Relaxed structures from a DFT study of Cl at the coincidence interface of Ir(111) with N-terminated TiN(111)

They can include metastable forms and reference structures, such as a clean host or a free molecule. Learned potentials proposed many of the starting structures, and made any amorphous part.

A periodic cell (ClIr92N52Ti39), relaxed in r2SCAN with the first 42 atoms held:
184
Lattice="10.8748 0 0 -5.4374 9.4178 0 0.0246 1.0838 21.7513" pbc="T T T"
Ti 7.55 0.943 17.796
Ti -0.409 1.743 17.827
Ti 2.505 2.425 17.762
Ti 5.468 3.04 17.786
Ti 0.479 4.67 17.812
Ti 3.389 5.272 17.8
Ti 1.255 7.512 17.805
Ti 4.16 8.182 17.803
Ti -3.866 8.955 17.81
Ti -0.899 9.644 17.826
Ti 8.428 3.881 17.874
Ti 6.262 5.952 17.871
Ti -1.74 6.808 17.893
N 5.825 1.366 18.747
N 0.884 2.955 18.691
N 3.794 3.553 18.684
N -2.586 10.158 18.69
N 8.801 2.199 18.814
N 6.695 4.219 18.769
N -1.159 5.136 18.775
N 1.765 5.807 18.752
N 4.616 6.474 18.802
N -3.465 7.292 18.777
N -0.461 7.974 18.8
N 5.375 9.483 18.754
N 2.506 8.688 18.97
Ir 9.23 3.09 20.644
Ir 5.172 5.687 20.643
Ir -1.414 7.909 20.645
Ir 1.109 3.146 20.675
Ir 3.842 3.274 20.67
Ir 6.533 3.368 20.664
Ir -0.319 5.431 20.665
Ir 2.393 5.567 20.666
Ir 1.184 7.924 20.712
Ir 3.858 7.929 20.713
Ir 6.763 7.881 20.669
Ir 2.51 10.25 20.707
Ir 5.287 10.157 20.667
Ir -2.848 10.258 20.674
Ir -0.138 10.369 20.663
Ir 7.953 5.562 20.823
Ir -0.225 1.31 1.108
Ir 2.496 1.341 1.099
Ir 7.896 1.322 1.105
Ir 5.193 1.374 1.106
Ir -1.597 3.645 1.146
Ir 1.114 3.662 1.108
Ir 3.835 3.709 1.105
Ir 6.529 3.724 1.14
Ir -0.194 6.027 1.108
Ir 2.492 6.03 1.135
Ir -2.889 6.065 1.15
Ir 5.225 6.073 1.099
Ir -4.255 8.4 1.106
Ir -1.551 8.415 1.112
Ir 1.13 8.409 1.134
Ir 3.872 8.394 1.13
Ir 6.576 0.55 3.315
Ir 9.292 0.549 3.312
Ir 1.137 0.564 3.323
Ir 3.848 0.562 3.336
Ir -0.227 2.908 3.325
Ir 2.496 2.92 3.314
Ir 5.223 2.9 3.346
Ir 7.931 2.902 3.331
Ir 1.145 5.265 3.329
Ir 3.87 5.273 3.332
Ir 6.59 5.269 3.339
Ir -2.933 7.618 3.34
Ir -0.208 7.624 3.348
Ir 2.507 7.616 3.322
Ir 5.231 7.621 3.306
Ir -1.576 5.258 3.354
Ir 1.162 2.14 5.55
Ir 3.861 2.133 5.541
Ir 6.575 2.119 5.548
Ir 9.303 2.126 5.546
Ir 2.515 4.492 5.537
Ir 5.232 4.459 5.542
Ir -1.568 6.838 5.544
Ir 3.875 6.819 5.544
Ir 6.587 6.812 5.54
Ir 5.22 9.173 5.529
Ir -0.2 4.483 5.559
Ir 7.955 4.468 5.562
Ir 1.151 6.845 5.557
Ir -2.945 9.194 5.55
Ir -0.229 9.194 5.557
Ir 2.504 9.191 5.554
Ir -0.2 1.288 7.646
Ir -4.307 8.352 7.738
Ir 3.885 8.364 7.748
Ir 7.937 1.317 7.763
Ir 2.499 1.388 7.763
Ir 5.184 1.366 7.775
Ir 6.602 3.643 7.788
Ir -1.541 3.669 7.765
Ir 1.218 3.75 7.775
Ir 3.899 3.71 7.752
Ir -2.911 6.026 7.764
Ir 5.246 5.971 7.758
Ir -0.194 6.083 7.765
Ir 2.548 6.086 7.775
Ir -1.633 8.426 7.784
Ir 1.135 8.445 7.777
Cl -0.112 0.789 9.849
Ir 6.407 0.744 9.926
Ir 8.152 2.737 9.943
Ir 2.759 3.117 9.924
Ir 6.716 5.073 9.933
Ir -1.489 5.234 9.933
Ir 1.24 5.455 9.927
Ir 5.082 7.228 9.944
Ir -3.061 7.537 9.922
Ir -0.289 7.735 9.925
Ir 2.522 7.903 9.931
Ir 3.597 0.57 9.954
Ir 0.018 3.104 10.012
N 3.709 3.606 11.666
N 2.878 0.687 11.818
N 5.895 1.405 11.752
N 8.726 2.171 11.807
N 6.646 4.405 11.806
N 4.616 6.551 11.771
N 2.552 8.672 11.775
N 0.776 2.845 11.852
N -1.312 5.091 11.921
N 1.63 5.754 11.852
N -3.341 7.274 11.883
N -0.395 7.925 11.899
N 5.412 9.401 12.039
Ti 4.202 1.9 12.588
Ti 4.925 4.827 12.648
Ti 7.072 2.697 12.712
Ti 2.057 4.043 12.7
Ti 2.916 6.983 12.73
Ti -0.895 3.359 12.791
Ti 7.895 5.585 12.808
Ti -0.013 6.235 12.812
Ti 5.837 7.748 12.804
Ti -2.06 8.442 12.77
Ti 0.879 9.153 12.762
Ti 3.753 9.9 12.829
Ti 1.232 1.153 12.854
N 5.414 3.122 14.042
N 7.51 0.948 14.096
N -0.456 1.708 14.124
N 2.498 2.413 14.075
N 8.334 3.863 14.119
N 0.4 4.585 14.124
N 3.349 5.298 14.059
N 6.259 6.032 14.131
N 1.256 7.478 14.11
N 4.154 8.185 14.126
N -3.759 8.921 14.146
N -0.845 9.657 14.08
N -1.692 6.762 14.15
Ti 3.769 3.608 15.22
Ti 5.844 1.406 15.262
Ti 8.73 2.16 15.31
Ti 0.79 2.916 15.289
Ti 6.676 4.333 15.304
Ti -1.28 5.084 15.337
Ti 1.703 5.797 15.287
Ti 4.607 6.524 15.301
Ti -3.365 7.26 15.333
Ti -0.402 7.947 15.321
Ti 2.501 8.669 15.31
Ti 5.383 9.439 15.334
Ti -2.505 10.139 15.273
N 4.177 1.917 16.438
N 2.102 4.106 16.443
N 1.236 1.214 16.458
N 7.096 2.633 16.488
N -0.85 3.388 16.492
N 5.016 4.813 16.467
N 7.933 5.545 16.531
N 0.009 6.287 16.5
N 2.924 6.997 16.505
N 5.826 7.725 16.504
N -2.1 8.448 16.491
N 0.832 9.167 16.504
N 3.744 9.896 16.52

A periodic cell (ClIr93N52Ti39), relaxed in r2SCAN with the first 42 atoms held:
185
Lattice="10.8748 0 0 -5.4374 9.4178 0 0.0246 1.0838 21.7513" pbc="T T T"
Ti 7.55 0.943 17.796
Ti -0.409 1.743 17.827
Ti 2.505 2.425 17.762
Ti 5.468 3.04 17.786
Ti 0.479 4.67 17.812
Ti 3.389 5.272 17.8
Ti 1.255 7.512 17.805
Ti 4.16 8.182 17.803
Ti -3.866 8.955 17.81
Ti -0.899 9.644 17.826
Ti 8.428 3.881 17.874
Ti 6.262 5.952 17.871
Ti -1.74 6.808 17.893
N 5.825 1.366 18.747
N 0.884 2.955 18.691
N 3.794 3.553 18.684
N -2.586 10.158 18.69
N 8.801 2.199 18.814
N 6.695 4.219 18.769
N -1.159 5.136 18.775
N 1.765 5.807 18.752
N 4.616 6.474 18.802
N -3.465 7.292 18.777
N -0.461 7.974 18.8
N 5.375 9.483 18.754
N 2.506 8.688 18.97
Ir 9.23 3.09 20.644
Ir 5.172 5.687 20.643
Ir -1.414 7.909 20.645
Ir 1.109 3.146 20.675
Ir 3.842 3.274 20.67
Ir 6.533 3.368 20.664
Ir -0.319 5.431 20.665
Ir 2.393 5.567 20.666
Ir 1.184 7.924 20.712
Ir 3.858 7.929 20.713
Ir 6.763 7.881 20.669
Ir 2.51 10.25 20.707
Ir 5.287 10.157 20.667
Ir -2.848 10.258 20.674
Ir -0.138 10.369 20.663
Ir 7.953 5.562 20.823
Ir -0.238 1.318 1.109
Ir 2.484 1.349 1.097
Ir 7.883 1.329 1.102
Ir 5.178 1.378 1.102
Ir -1.607 3.653 1.143
Ir 1.1 3.675 1.103
Ir 3.816 3.719 1.106
Ir 6.519 3.731 1.141
Ir -0.202 6.036 1.096
Ir 2.474 6.042 1.135
Ir -2.9 6.076 1.145
Ir 5.209 6.086 1.104
Ir -4.267 8.409 1.107
Ir -1.562 8.421 1.109
Ir 1.12 8.414 1.131
Ir 3.858 8.402 1.131
Ir 1.113 0.577 3.327
Ir 3.819 0.572 3.331
Ir 6.549 0.573 3.31
Ir 9.274 0.565 3.314
Ir -0.255 2.919 3.325
Ir 2.463 2.93 3.318
Ir 5.182 2.925 3.313
Ir 7.91 2.917 3.331
Ir -1.59 5.276 3.332
Ir 1.113 5.276 3.338
Ir 3.847 5.298 3.323
Ir 6.57 5.278 3.323
Ir -2.959 7.629 3.343
Ir -0.232 7.638 3.339
Ir 2.488 7.643 3.334
Ir 5.213 7.64 3.316
Ir 3.806 2.144 5.532
Ir 6.527 2.138 5.513
Ir -0.236 4.501 5.549
Ir 2.476 4.522 5.521
Ir 5.184 4.504 5.514
Ir -1.599 6.85 5.541
Ir 1.12 6.861 5.546
Ir -0.264 9.196 5.53
Ir 2.468 9.209 5.546
Ir 9.258 2.145 5.555
Ir 1.103 2.151 5.555
Ir 7.918 4.498 5.568
Ir 6.56 6.845 5.551
Ir 3.847 6.862 5.562
Ir -2.984 9.209 5.56
Ir 5.191 9.216 5.555
Ir 6.548 3.678 7.646
Ir 5.1 1.317 7.681
Ir 7.862 1.37 7.728
Ir 3.814 3.745 7.675
Ir -0.292 1.386 7.777
Ir 2.406 1.402 7.801
Ir -1.585 3.705 7.778
Ir 1.173 3.784 7.771
Ir -2.93 6.042 7.774
Ir 5.198 6.004 7.765
Ir -0.222 6.095 7.773
Ir 2.512 6.129 7.773
Ir -4.365 8.394 7.77
Ir -1.661 8.43 7.787
Ir 1.096 8.449 7.76
Ir 3.837 8.437 7.762
Cl 5.885 3.074 9.773
Ir 6.34 0.697 9.915
Ir 2.746 3.174 9.906
Ir -1.474 5.248 9.926
Ir 1.235 5.445 9.93
Ir -3.063 7.561 9.946
Ir -0.27 7.744 9.935
Ir 3.54 0.608 9.971
Ir 9.041 1.153 10.012
Ir 0.073 2.962 9.966
Ir 6.763 5.191 10.003
Ir 5.076 7.309 9.952
Ir 2.505 7.976 9.961
Ir -4.707 9.776 9.988
N 3.734 3.587 11.693
N 5.953 1.339 11.838
N 8.753 2.085 11.763
N 0.788 2.853 11.83
N 1.663 5.732 11.847
N 4.649 6.539 11.761
N 5.495 9.41 11.838
N 3.005 0.676 11.877
N 6.736 4.379 11.878
N -1.272 5.061 11.896
N -3.299 7.29 11.916
N -0.361 7.9 11.921
N 2.535 8.604 11.857
Ti 4.271 1.914 12.666
Ti -0.879 3.318 12.746
Ti 2.099 4.028 12.709
Ti 4.994 4.828 12.652
Ti 2.955 6.935 12.728
Ti 1.307 1.16 12.77
Ti 7.139 2.644 12.802
Ti 7.935 5.569 12.794
Ti 0.016 6.199 12.811
Ti 5.88 7.735 12.816
Ti -2.005 8.421 12.809
Ti 0.901 9.119 12.817
Ti 3.783 9.865 12.786
N 7.556 0.928 14.114
N -0.416 1.674 14.104
N 2.522 2.4 14.076
N 5.445 3.109 14.056
N 8.381 3.832 14.111
N 0.426 4.563 14.121
N 3.379 5.284 14.066
N 6.292 6.023 14.119
N 1.28 7.446 14.138
N 4.208 8.184 14.105
N -3.749 8.924 14.137
N -0.811 9.634 14.126
N -1.659 6.742 14.161
Ti 3.808 3.6 15.228
Ti 5.876 1.388 15.293
Ti 8.767 2.139 15.317
Ti 0.818 2.902 15.272
Ti 6.7 4.318 15.302
Ti -1.263 5.052 15.325
Ti 1.73 5.786 15.295
Ti 4.633 6.512 15.301
Ti -3.346 7.237 15.339
Ti -0.381 7.929 15.344
Ti 2.547 8.658 15.307
Ti 5.421 9.428 15.307
Ti -2.498 10.13 15.274
N 4.193 1.907 16.443
N 2.115 4.093 16.442
N 1.251 1.207 16.455
N 7.121 2.627 16.493
N -0.83 3.375 16.489
N 5.032 4.807 16.472
N 7.949 5.541 16.533
N 0.029 6.274 16.5
N 2.944 6.986 16.507
N 5.843 7.719 16.5
N -2.087 8.437 16.493
N 0.854 9.156 16.513
N 3.765 9.887 16.516

A periodic cell (Ir93N52Ti39), relaxed in r2SCAN with the first 42 atoms held:
184
Lattice="10.8748 0 0 -5.4374 9.4178 0 0.0246 1.0838 21.7513" pbc="T T T"
Ti 7.55 0.943 17.796
Ti -0.409 1.743 17.827
Ti 2.505 2.425 17.762
Ti 5.468 3.04 17.786
Ti 0.479 4.67 17.812
Ti 3.389 5.272 17.8
Ti 1.255 7.512 17.805
Ti 4.16 8.182 17.803
Ti -3.866 8.955 17.81
Ti -0.899 9.644 17.826
Ti 8.428 3.881 17.874
Ti 6.262 5.952 17.871
Ti -1.74 6.808 17.893
N 5.825 1.366 18.747
N 0.884 2.955 18.691
N 3.794 3.553 18.684
N -2.586 10.158 18.69
N 8.801 2.199 18.814
N 6.695 4.219 18.769
N -1.159 5.136 18.775
N 1.765 5.807 18.752
N 4.616 6.474 18.802
N -3.465 7.292 18.777
N -0.461 7.974 18.8
N 5.375 9.483 18.754
N 2.506 8.688 18.97
Ir 9.23 3.09 20.644
Ir 5.172 5.687 20.643
Ir -1.414 7.909 20.645
Ir 1.109 3.146 20.675
Ir 3.842 3.274 20.67
Ir 6.533 3.368 20.664
Ir -0.319 5.431 20.665
Ir 2.393 5.567 20.666
Ir 1.184 7.924 20.712
Ir 3.858 7.929 20.713
Ir 6.763 7.881 20.669
Ir 2.51 10.25 20.707
Ir 5.287 10.157 20.667
Ir -2.848 10.258 20.674
Ir -0.138 10.369 20.663
Ir 7.953 5.562 20.823
Ir -0.238 1.321 1.113
Ir 7.883 1.332 1.105
Ir 2.485 1.352 1.102
Ir 5.179 1.381 1.108
Ir -1.607 3.656 1.148
Ir 1.102 3.676 1.113
Ir 3.816 3.72 1.113
Ir 6.519 3.732 1.145
Ir -0.204 6.038 1.113
Ir 2.475 6.043 1.142
Ir 5.21 6.087 1.107
Ir -4.267 8.411 1.111
Ir -1.563 8.425 1.117
Ir 1.12 8.418 1.141
Ir 3.858 8.404 1.135
Ir -2.9 6.077 1.151
Ir 1.115 0.581 3.332
Ir 3.823 0.582 3.348
Ir 6.549 0.577 3.32
Ir 9.273 0.569 3.32
Ir -0.254 2.922 3.335
Ir 2.468 2.935 3.331
Ir 5.185 2.928 3.331
Ir 7.906 2.918 3.345
Ir 1.117 5.28 3.349
Ir 3.851 5.296 3.341
Ir 6.568 5.279 3.329
Ir 2.488 7.647 3.342
Ir 5.212 7.644 3.32
Ir -1.6 5.275 3.356
Ir -2.958 7.636 3.35
Ir -0.231 7.645 3.352
Ir 2.489 4.524 5.548
Ir 5.197 4.5 5.544
Ir 1.111 2.159 5.567
Ir 3.815 2.157 5.562
Ir 6.527 2.162 5.554
Ir 9.259 2.155 5.564
Ir -0.228 4.505 5.564
Ir 7.928 4.502 5.568
Ir 6.561 6.848 5.553
Ir -1.595 6.862 5.551
Ir 1.124 6.868 5.555
Ir 3.847 6.869 5.567
Ir -2.977 9.217 5.567
Ir -0.26 9.219 5.559
Ir 2.463 9.23 5.565
Ir 5.19 9.223 5.558
Ir -0.289 1.393 7.782
Ir 2.419 1.411 7.797
Ir 5.132 1.398 7.782
Ir 7.835 1.407 7.771
Ir -1.583 3.709 7.789
Ir 3.871 3.744 7.755
Ir 6.548 3.712 7.767
Ir 1.185 3.792 7.781
Ir -2.941 6.04 7.773
Ir 5.206 6.005 7.769
Ir -0.221 6.105 7.775
Ir 2.517 6.14 7.783
Ir -4.36 8.407 7.769
Ir -1.65 8.447 7.783
Ir 1.098 8.465 7.77
Ir 3.842 8.453 7.762
Ir 6.333 0.704 9.923
Ir 2.767 3.173 9.923
Ir 6.698 5.107 9.932
Ir -1.493 5.25 9.922
Ir 1.221 5.442 9.927
Ir -3.062 7.558 9.938
Ir -0.277 7.74 9.936
Ir 3.542 0.601 9.968
Ir 9.04 1.149 10.015
Ir 0.074 2.951 9.964
Ir 5.067 7.298 9.953
Ir 2.517 7.979 9.958
Ir -4.713 9.766 9.992
N 3.742 3.579 11.657
N 6.706 4.293 11.724
N 5.948 1.373 11.762
N 8.779 2.073 11.763
N 0.793 2.841 11.826
N 1.654 5.722 11.844
N 4.64 6.522 11.752
N 2.523 8.601 11.849
N 5.491 9.393 11.84
N 2.991 0.65 11.877
N -1.284 5.045 11.885
N -3.309 7.237 11.891
N -0.372 7.897 11.915
Ti 4.267 1.893 12.618
Ti 4.985 4.792 12.603
Ti 7.126 2.636 12.735
Ti -0.877 3.306 12.744
Ti 2.092 4.021 12.708
Ti 2.947 6.926 12.723
Ti 1.299 1.145 12.772
Ti 7.916 5.525 12.776
Ti 0.002 6.191 12.799
Ti 5.873 7.71 12.804
Ti -2.026 8.393 12.808
Ti 0.892 9.117 12.815
Ti 3.781 9.851 12.787
N 5.443 3.1 14.028
N 7.546 0.923 14.098
N -0.417 1.665 14.103
N 2.52 2.394 14.068
N 8.366 3.82 14.09
N 0.422 4.556 14.114
N 3.377 5.272 14.053
N 6.287 5.995 14.091
N -1.669 6.725 14.144
N 1.274 7.443 14.126
N 4.203 8.171 14.1
N -3.751 8.906 14.128
N -0.816 9.631 14.105
Ti 3.804 3.593 15.213
Ti 5.873 1.382 15.276
Ti 8.754 2.132 15.3
Ti 0.812 2.894 15.272
Ti 6.697 4.311 15.284
Ti -1.265 5.048 15.319
Ti 1.724 5.781 15.285
Ti 4.634 6.496 15.287
Ti -3.346 7.226 15.328
Ti -0.386 7.923 15.336
Ti 2.543 8.648 15.301
Ti 5.422 9.415 15.304
Ti -2.493 10.125 15.264
N 4.192 1.903 16.436
N 2.114 4.089 16.436
N 1.248 1.201 16.451
N 7.116 2.622 16.484
N -0.835 3.37 16.484
N 5.03 4.799 16.463
N 7.946 5.533 16.525
N 0.026 6.269 16.495
N 2.943 6.981 16.502
N 5.841 7.711 16.495
N -2.089 8.431 16.488
N 0.85 9.153 16.505
N 3.762 9.882 16.511

A periodic cell (ClIr93N52Ti39), relaxed in r2SCAN with the first 42 atoms held:
185
Lattice="10.8748 0 0 -5.4374 9.4178 0 0.0246 1.0838 21.7513" pbc="T T T"
Ti 7.55 0.943 17.796
Ti -0.409 1.743 17.827
Ti 2.505 2.425 17.762
Ti 5.468 3.04 17.786
Ti 0.479 4.67 17.812
Ti 3.389 5.272 17.8
Ti 1.255 7.512 17.805
Ti 4.16 8.182 17.803
Ti -3.866 8.955 17.81
Ti -0.899 9.644 17.826
Ti 8.428 3.881 17.874
Ti 6.262 5.952 17.871
Ti -1.74 6.808 17.893
N 5.825 1.366 18.747
N 0.884 2.955 18.691
N 3.794 3.553 18.684
N -2.586 10.158 18.69
N 8.801 2.199 18.814
N 6.695 4.219 18.769
N -1.159 5.136 18.775
N 1.765 5.807 18.752
N 4.616 6.474 18.802
N -3.465 7.292 18.777
N -0.461 7.974 18.8
N 5.375 9.483 18.754
N 2.506 8.688 18.97
Ir 9.23 3.09 20.644
Ir 5.172 5.687 20.643
Ir -1.414 7.909 20.645
Ir 1.109 3.146 20.675
Ir 3.842 3.274 20.67
Ir 6.533 3.368 20.664
Ir -0.319 5.431 20.665
Ir 2.393 5.567 20.666
Ir 1.184 7.924 20.712
Ir 3.858 7.929 20.713
Ir 6.763 7.881 20.669
Ir 2.51 10.25 20.707
Ir 5.287 10.157 20.667
Ir -2.848 10.258 20.674
Ir -0.138 10.369 20.663
Ir 7.953 5.562 20.823
Ir -0.226 1.309 1.109
Ir 2.497 1.341 1.101
Ir 7.896 1.319 1.104
Ir 5.191 1.371 1.105
Ir -1.593 3.643 1.143
Ir 1.114 3.66 1.108
Ir 3.83 3.705 1.112
Ir 6.531 3.719 1.145
Ir -0.194 6.028 1.095
Ir 2.491 6.029 1.135
Ir -2.885 6.069 1.142
Ir 5.224 6.076 1.105
Ir -4.256 8.402 1.107
Ir -1.552 8.416 1.11
Ir 1.129 8.408 1.128
Ir 3.872 8.395 1.129
Ir 6.577 0.55 3.312
Ir 9.294 0.546 3.322
Ir 1.134 0.559 3.327
Ir 3.843 0.557 3.334
Ir -0.229 2.903 3.329
Ir 2.485 2.911 3.334
Ir 5.22 2.902 3.335
Ir 7.936 2.898 3.33
Ir -1.574 5.256 3.343
Ir 1.139 5.264 3.315
Ir 3.866 5.276 3.329
Ir 6.592 5.26 3.324
Ir -2.935 7.615 3.339
Ir -0.205 7.62 3.34
Ir 2.508 7.617 3.318
Ir 5.232 7.621 3.313
Ir 3.851 2.112 5.536
Ir 6.573 2.11 5.542
Ir -0.19 4.477 5.545
Ir 2.52 4.481 5.548
Ir 5.239 4.478 5.517
Ir -1.56 6.832 5.537
Ir 1.154 6.836 5.544
Ir 6.602 6.833 5.534
Ir -0.23 9.18 5.538
Ir 1.144 2.124 5.566
Ir 9.303 2.109 5.558
Ir 7.972 4.471 5.554
Ir 3.876 6.833 5.553
Ir -2.949 9.194 5.56
Ir 2.502 9.184 5.551
Ir 5.216 9.188 5.551
Ir 5.178 1.299 7.716
Ir 3.898 3.739 7.669
Ir 6.665 3.669 7.686
Ir -2.895 6.029 7.75
Ir 5.25 6.032 7.715
Ir -0.237 1.332 7.779
Ir 7.927 1.31 7.788
Ir 2.46 1.368 7.817
Ir -1.52 3.665 7.775
Ir 1.201 3.747 7.776
Ir -0.186 6.077 7.769
Ir 2.543 6.097 7.769
Ir -4.33 8.383 7.77
Ir -1.625 8.408 7.777
Ir 1.131 8.436 7.772
Ir 3.871 8.41 7.771
Cl 5.022 3.527 9.721
Ir 6.39 0.688 9.933
Ir 8.211 2.693 9.95
Ir 2.664 3.121 9.94
Ir 6.754 5.108 9.928
Ir -1.476 5.22 9.937
Ir 1.248 5.41 9.934
Ir 5.097 7.336 9.947
Ir -3.037 7.512 9.942
Ir -0.279 7.706 9.936
Ir 2.505 7.867 9.931
Ir 3.593 0.54 9.981
Ir 0.039 2.927 9.952
Ir -4.623 9.796 9.963
N 4.618 6.535 11.75
N 5.888 1.401 11.772
N 8.729 2.153 11.792
N 3.634 3.576 11.844
N 2.548 8.668 11.764
N 5.428 9.455 11.767
N 2.959 0.679 11.872
N 0.727 2.864 11.851
N 6.659 4.423 11.852
N -1.306 5.094 11.921
N 1.633 5.756 11.859
N -3.323 7.284 11.909
N -0.39 7.929 11.907
Ti 4.214 1.915 12.698
Ti 7.068 2.688 12.713
Ti 2.025 4.05 12.738
Ti 4.934 4.862 12.732
Ti 2.915 6.989 12.733
Ti 1.255 1.168 12.766
Ti -0.918 3.365 12.776
Ti 7.888 5.583 12.809
Ti -0.011 6.239 12.808
Ti 5.837 7.754 12.763
Ti -2.037 8.437 12.814
Ti 0.89 9.162 12.774
Ti 3.761 9.906 12.794
N 7.523 0.953 14.083
N -0.446 1.692 14.096
N 2.479 2.403 14.104
N 5.426 3.124 14.07
N 8.339 3.862 14.125
N 0.389 4.587 14.136
N 3.344 5.315 14.08
N 6.254 6.043 14.117
N 1.262 7.481 14.114
N 4.18 8.207 14.077
N -3.784 8.935 14.122
N -0.836 9.649 14.113
N -1.685 6.76 14.165
Ti 5.856 1.405 15.27
Ti 8.735 2.151 15.303
Ti 0.786 2.899 15.277
Ti 3.768 3.617 15.253
Ti 6.675 4.327 15.307
Ti -1.275 5.082 15.341
Ti 1.713 5.804 15.295
Ti 4.605 6.545 15.295
Ti -3.376 7.256 15.332
Ti -0.396 7.95 15.333
Ti 2.519 8.677 15.298
Ti 5.391 9.439 15.298
Ti -2.522 10.139 15.279
N 4.176 1.915 16.443
N 2.098 4.107 16.448
N 1.234 1.213 16.456
N 7.104 2.635 16.491
N -0.85 3.385 16.489
N 5.015 4.816 16.471
N 7.931 5.55 16.531
N 0.008 6.288 16.504
N 2.927 7.004 16.506
N 5.828 7.729 16.5
N -2.104 8.448 16.491
N 0.841 9.167 16.507
N 3.748 9.897 16.511

A periodic cell (ClIr92N52Ti39), relaxed in r2SCAN with the first 42 atoms held:
184
Lattice="10.8748 0 0 -5.4374 9.4178 0 0.0246 1.0838 21.7513" pbc="T T T"
Ti 7.55 0.943 17.796
Ti -0.409 1.743 17.827
Ti 2.505 2.425 17.762
Ti 5.468 3.04 17.786
Ti 0.479 4.67 17.812
Ti 3.389 5.272 17.8
Ti 1.255 7.512 17.805
Ti 4.16 8.182 17.803
Ti -3.866 8.955 17.81
Ti -0.899 9.644 17.826
Ti 8.428 3.881 17.874
Ti 6.262 5.952 17.871
Ti -1.74 6.808 17.893
N 5.825 1.366 18.747
N 0.884 2.955 18.691
N 3.794 3.553 18.684
N -2.586 10.158 18.69
N 8.801 2.199 18.814
N 6.695 4.219 18.769
N -1.159 5.136 18.775
N 1.765 5.807 18.752
N 4.616 6.474 18.802
N -3.465 7.292 18.777
N -0.461 7.974 18.8
N 5.375 9.483 18.754
N 2.506 8.688 18.97
Ir 9.23 3.09 20.644
Ir 5.172 5.687 20.643
Ir -1.414 7.909 20.645
Ir 1.109 3.146 20.675
Ir 3.842 3.274 20.67
Ir 6.533 3.368 20.664
Ir -0.319 5.431 20.665
Ir 2.393 5.567 20.666
Ir 1.184 7.924 20.712
Ir 3.858 7.929 20.713
Ir 6.763 7.881 20.669
Ir 2.51 10.25 20.707
Ir 5.287 10.157 20.667
Ir -2.848 10.258 20.674
Ir -0.138 10.369 20.663
Ir 7.953 5.562 20.823
Ir -0.233 1.303 1.11
Ir 2.492 1.335 1.093
Ir 7.886 1.316 1.102
Ir 5.177 1.368 1.104
Ir -1.604 3.639 1.143
Ir 1.106 3.655 1.109
Ir 3.82 3.697 1.107
Ir 6.521 3.714 1.145
Ir -0.203 6.022 1.105
Ir 2.482 6.025 1.134
Ir 5.215 6.072 1.103
Ir -4.263 8.399 1.109
Ir -1.563 8.412 1.111
Ir 1.119 8.405 1.133
Ir 3.862 8.39 1.129
Ir -2.898 6.063 1.151
Ir 6.56 0.546 3.307
Ir 9.279 0.541 3.313
Ir 1.123 0.553 3.321
Ir -0.249 2.896 3.329
Ir 2.468 2.906 3.337
Ir 5.205 2.9 3.342
Ir 7.917 2.894 3.334
Ir 1.127 5.254 3.323
Ir 3.857 5.256 3.316
Ir 6.575 5.253 3.328
Ir -2.956 7.606 3.347
Ir -0.228 7.614 3.338
Ir 2.494 7.606 3.316
Ir 5.215 7.609 3.31
Ir 3.835 0.552 3.353
Ir -1.595 5.248 3.355
Ir 6.536 2.114 5.542
Ir 2.486 4.471 5.529
Ir 5.209 4.46 5.547
Ir -1.591 6.825 5.543
Ir 1.12 6.833 5.538
Ir 3.848 6.797 5.543
Ir -0.263 9.191 5.54
Ir 2.46 9.185 5.528
Ir 5.2 9.165 5.543
Ir 1.117 2.109 5.556
Ir 3.82 2.127 5.553
Ir 9.275 2.101 5.558
Ir -0.226 4.466 5.551
Ir 7.934 4.458 5.569
Ir 6.568 6.811 5.558
Ir -2.969 9.185 5.553
Ir 3.785 8.386 7.629
Ir 3.869 3.692 7.75
Ir 2.482 6.03 7.703
Ir -0.274 1.308 7.769
Ir 7.862 1.314 7.759
Ir 2.422 1.358 7.811
Ir 5.137 1.351 7.76
Ir -1.567 3.643 7.77
Ir 6.56 3.643 7.786
Ir 1.176 3.72 7.782
Ir -2.936 6.003 7.76
Ir 5.2 5.968 7.777
Ir -0.208 6.07 7.773
Ir -4.358 8.366 7.771
Ir -1.639 8.398 7.774
Ir 1.069 8.425 7.752
Cl 3.287 8.374 9.834
Ir 6.302 0.764 9.919
Ir 8.17 2.676 9.945
Ir 0.023 2.885 9.942
Ir 2.747 3.138 9.933
Ir 6.733 5.03 9.935
Ir -1.48 5.208 9.926
Ir 1.191 5.384 9.923
Ir -3.014 7.513 9.939
Ir -0.278 7.716 9.922
Ir 3.602 0.559 9.969
Ir 5.304 7.267 10.035
Ir -4.592 9.798 9.961
N 3.732 3.621 11.655
N 5.917 1.407 11.777
N 8.756 2.158 11.789
N 0.777 2.872 11.807
N 6.674 4.407 11.816
N 1.707 5.822 11.789
N 4.613 6.568 11.79
N 5.469 9.459 11.792
N 2.991 0.678 11.87
N -1.286 5.091 11.905
N -3.293 7.276 11.911
N -0.36 7.942 11.893
N 2.533 8.708 12.025
Ti 4.24 1.942 12.624
Ti 4.95 4.848 12.637
Ti 7.099 2.696 12.717
Ti 2.068 4.078 12.659
Ti 1.294 1.176 12.765
Ti -0.875 3.371 12.774
Ti 7.919 5.584 12.823
Ti 0.031 6.241 12.768
Ti 2.941 7.021 12.818
Ti 5.866 7.76 12.81
Ti -2.015 8.428 12.81
Ti 0.903 9.163 12.806
Ti 3.775 9.916 12.814
N 5.434 3.132 14.049
N 7.535 0.988 14.127
N -0.421 1.708 14.104
N 2.513 2.431 14.059
N 8.361 3.866 14.115
N 0.426 4.596 14.094
N 3.367 5.306 14.062
N 6.279 6.044 14.118
N 1.26 7.474 14.138
N 4.215 8.219 14.118
N -3.754 8.944 14.124
N -0.818 9.663 14.121
N -1.663 6.763 14.153
Ti 3.785 3.629 15.216
Ti 5.858 1.418 15.28
Ti 8.754 2.181 15.315
Ti 0.823 2.922 15.265
Ti 6.69 4.349 15.298
Ti -1.257 5.086 15.326
Ti 1.717 5.8 15.291
Ti 4.636 6.536 15.306
Ti -3.348 7.264 15.336
Ti -0.382 7.946 15.334
Ti 2.541 8.686 15.332
Ti 5.415 9.454 15.307
Ti -2.503 10.148 15.271
N 4.187 1.922 16.438
N 2.114 4.108 16.441
N 1.251 1.226 16.453
N 7.114 2.643 16.49
N -0.833 3.393 16.486
N 5.027 4.818 16.468
N 7.946 5.553 16.529
N 0.022 6.287 16.501
N 2.938 7.002 16.509
N 5.842 7.732 16.501
N -2.095 8.455 16.492
N 0.847 9.173 16.51
N 3.762 9.906 16.518
